Relaxed structures: Sr2Li2HfSe5

Biaxial strain was applied to Sr2Li2HfSe5 in the (001) plane. Positive strain is tensile. Indices refer to the conventional cell of the ordered crystal (C2/m). The atoms and the rest of the lattice relaxed, so that the only stress is the imposed one.

Sr2Li2HfSe5 (C2/m), relaxed in HSE06 (our DFT code):
{"group": "C2/m", "cell": {"a": 13.751, "b": 4.054, "c": 10.2, "beta": 120.51}, "sites": [["Hf", "2a", 0, 0, 0], ["Li", "4i", 0.0853, 0.5, 0.3363], ["Se", "2d", 0, 0.5, 0.5], ["Se", "4i", 0.105, 0.5, 0.9372], ["Se", "4i", 0.1671, 0, 0.2853], ["Sr", "4i", 0.168, 0, 0.7295]]}

Sr2Li2HfSe5 (C2/m), relaxed in BEEF-vdW (VASP):
{"group": "C2/m", "cell": {"a": 13.856, "b": 4.097, "c": 10.226, "beta": 120.03}, "sites": [["Hf", "2a", 0, 0, 0], ["Li", "4i", 0.0802, 0.5, 0.3298], ["Se", "2d", 0, 0.5, 0.5], ["Se", "4i", 0.1061, 0.5, 0.9388], ["Se", "4i", 0.1642, 0, 0.2865], ["Sr", "4i", 0.1693, 0, 0.7261]]}

Sr2Li2HfSe5 (C2/m), -0.5% biaxial strain in the (001) plane, relaxed in HSE06 (our DFT code):
{"group": "C2/m", "cell": {"a": 13.684, "b": 4.034, "c": 10.214, "beta": 120.24}, "sites": [["Hf", "2a", 0, 0, 0], ["Li", "4i", 0.0849, 0.5, 0.3359], ["Se", "2d", 0, 0.5, 0.5], ["Se", "4i", 0.1058, 0.5, 0.9371], ["Se", "4i", 0.1667, 0, 0.2843], ["Sr", "4i", 0.1675, 0, 0.7296]]}

Sr2Li2HfSe5 (C2/m), -0.5% biaxial strain in the (001) plane, relaxed in PBEsol (our DFT code):
{"group": "C2/m", "cell": {"a": 13.569, "b": 3.994, "c": 10.106, "beta": 120.98}, "sites": [["Hf", "2a", 0, 0, 0], ["Li", "4i", 0.0929, 0.5, 0.3456], ["Se", "2d", 0, 0.5, 0.5], ["Se", "4i", 0.1048, 0.5, 0.9354], ["Se", "4i", 0.1717, 0, 0.2877], ["Sr", "4i", 0.1661, 0, 0.7337]]}

Sr2Li2HfSe5 (C2/m), -0.5% biaxial strain in the (001) plane, relaxed in r2SCAN (our DFT code):
{"group": "C2/m", "cell": {"a": 13.688, "b": 4.037, "c": 10.217, "beta": 120.3}, "sites": [["Hf", "2a", 0, 0, 0], ["Li", "4i", 0.0874, 0.5, 0.3391], ["Se", "2d", 0, 0.5, 0.5], ["Se", "4i", 0.1052, 0.5, 0.9365], ["Se", "4i", 0.1675, 0, 0.2843], ["Sr", "4i", 0.167, 0, 0.7311]]}

Sr2Li2HfSe5 (C2/m), -1% biaxial strain in the (001) plane, relaxed in HSE06 (our DFT code):
{"group": "C2/m", "cell": {"a": 13.615, "b": 4.013, "c": 10.229, "beta": 119.97}, "sites": [["Hf", "2a", 0, 0, 0], ["Li", "4i", 0.0845, 0.5, 0.3355], ["Se", "2d", 0, 0.5, 0.5], ["Se", "4i", 0.1066, 0.5, 0.9371], ["Se", "4i", 0.1663, 0, 0.2833], ["Sr", "4i", 0.167, 0, 0.7297]]}

Sr2Li2HfSe5 (C2/m), -1% biaxial strain in the (001) plane, relaxed in PBEsol (our DFT code):
{"group": "C2/m", "cell": {"a": 13.5, "b": 3.974, "c": 10.124, "beta": 120.69}, "sites": [["Hf", "2a", 0, 0, 0], ["Li", "4i", 0.0918, 0.5, 0.3443], ["Se", "2d", 0, 0.5, 0.5], ["Se", "4i", 0.1058, 0.5, 0.9358], ["Se", "4i", 0.171, 0, 0.2866], ["Sr", "4i", 0.1658, 0, 0.7335]]}

Sr2Li2HfSe5 (C2/m), -1% biaxial strain in the (001) plane, relaxed in r2SCAN (our DFT code):
{"group": "C2/m", "cell": {"a": 13.62, "b": 4.016, "c": 10.232, "beta": 120.04}, "sites": [["Hf", "2a", 0, 0, 0], ["Li", "4i", 0.0871, 0.5, 0.3388], ["Se", "2d", 0, 0.5, 0.5], ["Se", "4i", 0.106, 0.5, 0.9366], ["Se", "4i", 0.167, 0, 0.2834], ["Sr", "4i", 0.1666, 0, 0.7312]]}

Sr2Li2HfSe5 (C2/m), -1.5% biaxial strain in the (001) plane, relaxed in HSE06 (our DFT code):
{"group": "C2/m", "cell": {"a": 13.547, "b": 3.993, "c": 10.245, "beta": 119.7}, "sites": [["Hf", "2a", 0, 0, 0], ["Li", "4i", 0.0841, 0.5, 0.3351], ["Se", "2d", 0, 0.5, 0.5], ["Se", "4i", 0.1074, 0.5, 0.9372], ["Se", "4i", 0.1658, 0, 0.2823], ["Sr", "4i", 0.1666, 0, 0.7297]]}

Sr2Li2HfSe5 (C2/m), -1.5% biaxial strain in the (001) plane, relaxed in PBEsol (our DFT code):
{"group": "C2/m", "cell": {"a": 13.432, "b": 3.954, "c": 10.139, "beta": 120.37}, "sites": [["Hf", "2a", 0, 0, 0], ["Li", "4i", 0.0902, 0.5, 0.3424], ["Se", "2d", 0, 0.5, 0.5], ["Se", "4i", 0.107, 0.5, 0.9363], ["Se", "4i", 0.1701, 0, 0.2855], ["Sr", "4i", 0.1655, 0, 0.7331]]}

Sr2Li2HfSe5 (C2/m), -1.5% biaxial strain in the (001) plane, relaxed in r2SCAN (our DFT code):
{"group": "C2/m", "cell": {"a": 13.551, "b": 3.996, "c": 10.249, "beta": 119.77}, "sites": [["Hf", "2a", 0, 0, 0], ["Li", "4i", 0.0866, 0.5, 0.3384], ["Se", "2d", 0, 0.5, 0.5], ["Se", "4i", 0.1068, 0.5, 0.9367], ["Se", "4i", 0.1665, 0, 0.2824], ["Sr", "4i", 0.1662, 0, 0.7311]]}

Sr2Li2HfSe5 (C2/m), -1.5% biaxial strain in the (001) plane, relaxed in BEEF-vdW (VASP):
{"group": "C2/m", "cell": {"a": 13.648, "b": 4.035, "c": 10.276, "beta": 119.26}, "sites": [["Hf", "2a", 0, 0, 0], ["Li", "4i", 0.08, 0.5, 0.3296], ["Se", "2d", 0, 0.5, 0.5], ["Se", "4i", 0.108, 0.5, 0.9384], ["Se", "4i", 0.1634, 0, 0.2833], ["Sr", "4i", 0.1677, 0, 0.7269]]}

Sr2Li2HfSe5 (C2/m), -1.5% biaxial strain in the (001) plane, other dimensions held, relaxed in HSE06 (our DFT code):
{"group": "C2/m", "cell": {"a": 13.546, "b": 3.993, "c": 10.161, "beta": 120.14}, "sites": [["Hf", "2a", 0, 0, 0], ["Li", "4i", 0.0854, 0.5, 0.3372], ["Se", "2d", 0, 0.5, 0.5], ["Se", "4i", 0.1071, 0.5, 0.9371], ["Se", "4i", 0.167, 0, 0.2856], ["Sr", "4i", 0.1671, 0, 0.73]]}

Sr2Li2HfSe5 (C2/m), -1.5% biaxial strain in the (001) plane, other dimensions held, relaxed in PBEsol (our DFT code):
{"group": "C2/m", "cell": {"a": 13.432, "b": 3.954, "c": 10.049, "beta": 120.86}, "sites": [["Hf", "2a", 0, 0, 0], ["Li", "4i", 0.0932, 0.5, 0.3466], ["Se", "2d", 0, 0.5, 0.5], ["Se", "4i", 0.1062, 0.5, 0.9354], ["Se", "4i", 0.1719, 0, 0.2892], ["Sr", "4i", 0.1659, 0, 0.7338]]}

Sr2Li2HfSe5 (C2/m), -1.5% biaxial strain in the (001) plane, other dimensions held, relaxed in r2SCAN (our DFT code):
{"group": "C2/m", "cell": {"a": 13.551, "b": 3.996, "c": 10.162, "beta": 120.17}, "sites": [["Hf", "2a", 0, 0, 0], ["Li", "4i", 0.0879, 0.5, 0.3403], ["Se", "2d", 0, 0.5, 0.5], ["Se", "4i", 0.1065, 0.5, 0.9365], ["Se", "4i", 0.1677, 0, 0.2856], ["Sr", "4i", 0.1666, 0, 0.7314]]}

Sr2Li2HfSe5 (C2/m), -1.5% biaxial strain in the (001) plane, other dimensions held, relaxed in BEEF-vdW (VASP):
{"group": "C2/m", "cell": {"a": 13.648, "b": 4.035, "c": 10.187, "beta": 119.65}, "sites": [["Hf", "2a", 0, 0, 0], ["Li", "4i", 0.0802, 0.5, 0.3301], ["Se", "2d", 0, 0.5, 0.5], ["Se", "4i", 0.1081, 0.5, 0.9386], ["Se", "4i", 0.1642, 0, 0.2866], ["Sr", "4i", 0.1684, 0, 0.7267]]}
